Relaxed surfaces of Ga3AlP4 (P-43m)

Miller indices refer to the conventional cell with roughly a = 5.5 Å. A slab's termination, or an adsorbate's site, needn't be the most stable one. Unless it was free, the lattice is the bulk crystal's, which may come from another functional.

A (100) slab with CO added as an adsorbate (Al2CGa6OP8), relaxed in r2SCAN with the first 11 atoms held:
18
Lattice="5.46 0 0 0 5.46 0 0 0 24.8599" pbc="T T F"
Ga 2.73 0 6.809
P 4.264 1.534 6.993
P 1.196 3.926 6.993
Al 0 0 8.423
Ga 2.73 2.73 8.45
P 1.359 1.36 9.817
P 4.101 4.1 9.817
Ga 2.73 0 11.179
Ga 0 2.73 11.181
P 4.1 1.359 12.543
P 1.36 4.101 12.543
Ga 2.703 2.727 13.909
Al 5.458 5.438 13.933
P 1.52 1.211 15.345
P 3.918 4.269 15.341
Ga 5.304 2.597 15.707
C 4.028 1.331 17.188
O 3.754 1.062 18.252

A (100) slab with CO added as an adsorbate (Al2CGa6OP8), relaxed in r2SCAN with the first 11 atoms held:
18
Lattice="5.46 0 0 0 5.46 0 0 0 24.8599" pbc="T T F"
Ga 2.73 0 6.809
P 4.264 1.534 6.993
P 1.196 3.926 6.993
Al 0 0 8.423
Ga 2.73 2.73 8.45
P 1.359 1.36 9.817
P 4.101 4.1 9.817
Ga 2.73 0 11.179
Ga 0 2.73 11.181
P 4.1 1.359 12.543
P 1.36 4.101 12.543
Ga 2.733 2.732 13.909
Al 5.457 5.457 13.935
P 1.534 1.197 15.359
P 3.925 4.263 15.368
Ga 5.459 2.73 15.596
C 0.448 2.361 18.655
O 0.999 1.843 19.489
